Relaxed surfaces of HgAl2Se4 (I-4)

Miller indices refer to the conventional cell with roughly a = 5.7 Å, c = 10.7 Å. A slab's termination, or an adsorbate's site, needn't be the most stable one. Unless it was free, the lattice is the bulk crystal's, which may come from another functional.

A (100) slab (8 Al, 4 Hg and 16 Se atoms), relaxed in r2SCAN+rVV10:
28
Lattice="5.7408 0 0 0 10.7902 0 0 0 25.9598" pbc="T T F"
Se 3.898 1.18 6.937
Se 1.421 4.046 7.232
Al 2.891 2.643 8.437
Hg 5.571 0.743 8.695
Al 0.36 4.95 9.027
Se 1.329 6.901 9.918
Se 4.325 3.863 10.033
Se 4.257 9.318 10.126
Se 1.641 1.532 10.262
Al 5.711 8.097 11.533
Al 2.903 10.683 11.496
Hg 2.846 5.468 11.623
Se 4.183 1.474 12.807
Se 1.586 9.258 12.892
Se 1.285 3.863 13.068
Se 4.428 6.869 13.153
Hg 0.025 0.073 14.337
Al 2.9 2.702 14.427
Al 5.708 5.288 14.464
Se 1.23 6.927 15.698
Se 4.354 3.923 15.834
Se 4.287 9.258 15.926
Se 1.541 1.506 16.042
Al 2.511 10.345 16.933
Hg 3.041 6.138 17.265
Al 5.72 8.038 17.523
Se 1.449 9.441 18.728
Se 4.714 6.575 19.023

A (211) slab (10 Al, 5 Hg and 20 Se atoms), relaxed in r2SCAN+rVV10 with the first 13 atoms held:
35
Lattice="6.7517 0 0 -0.5703 10.5439 0 0 0 26.5279" pbc="T T F"
Se 3.84 9.485 11.113
Al 5.246 5.206 11.441
Se 3.039 6.048 11.965
Hg 4.311 1.431 12.065
Se 1.778 2.231 12.313
Se 0.694 9.047 12.871
Al 1.87 4.425 13.314
Se 6.281 4.928 13.611
Al 0.935 0.649 13.939
Se 5.48 1.492 14.463
Hg 6.181 7.418 14.563
Se 3.648 8.218 14.81
Se 3.135 4.491 15.368
Se 4.389 0.859 7.421
Se 3.081 7.618 7.586
Se 1.644 3.772 7.937
Hg 0.077 1.696 8.102
Al 3.464 2.621 8.693
Al 2.975 9.537 8.855
Hg 2.062 6.351 9.532
Se 0.764 10.364 9.458
Se 6.145 6.739 9.858
Se 5.219 3.141 10.199
Al 6.161 8.922 10.855
Al 3.781 10.38 15.854
Se 2.027 0.436 16.041
Al 2.845 6.624 16.449
Se 0.618 7.423 16.987
Hg 2.243 2.824 17.318
Se 6.363 3.538 17.38
Al 5.866 5.772 17.72
Se 4.833 10.374 17.949
Al 4.885 2.012 18.47
Se 3.9 6.566 18.548
Se 3.147 2.764 19.713

A (100) slab (12 Al, 6 Hg and 24 Se atoms), relaxed in r2SCAN+rVV10 with the first 18 atoms held:
42
Lattice="5.7408 0 0 0 10.7902 0 0 0 31.7006" pbc="T T F"
Se 4.249 1.523 12.811
Se 1.604 9.267 12.924
Se 1.266 3.872 13.036
Se 4.362 6.918 13.149
Hg 0 0 14.415
Al 2.87 2.698 14.415
Al 0 5.395 14.415
Se 1.379 6.918 15.681
Se 4.475 3.872 15.794
Se 4.137 9.267 15.907
Se 1.491 1.523 16.019
Al 2.87 0 17.286
Hg 2.87 5.395 17.286
Al 0 8.093 17.286
Se 4.249 1.523 18.552
Se 1.604 9.267 18.664
Se 1.266 3.872 18.777
Se 4.362 6.918 18.89
Se 3.902 1.18 6.953
Se 1.448 4.077 7.237
Al 2.899 2.654 8.445
Hg 5.584 0.757 8.708
Al 0.371 4.986 9.02
Se 1.316 6.935 9.931
Se 4.346 3.876 10.028
Se 4.259 9.36 10.151
Se 1.651 1.556 10.276
Al 2.922 10.73 11.542
Hg 2.852 5.458 11.587
Al 5.709 8.14 11.557
Hg 0.019 0.063 20.114
Al 2.902 2.745 20.144
Al 5.689 5.335 20.159
Se 1.219 6.951 21.425
Se 4.352 3.965 21.55
Se 4.265 9.272 21.673
Se 1.555 1.54 21.77
Al 2.5 10.381 22.68
Hg 3.027 6.152 22.992
Al 5.713 8.049 23.256
Se 1.423 9.472 24.464
Se 4.709 6.575 24.748
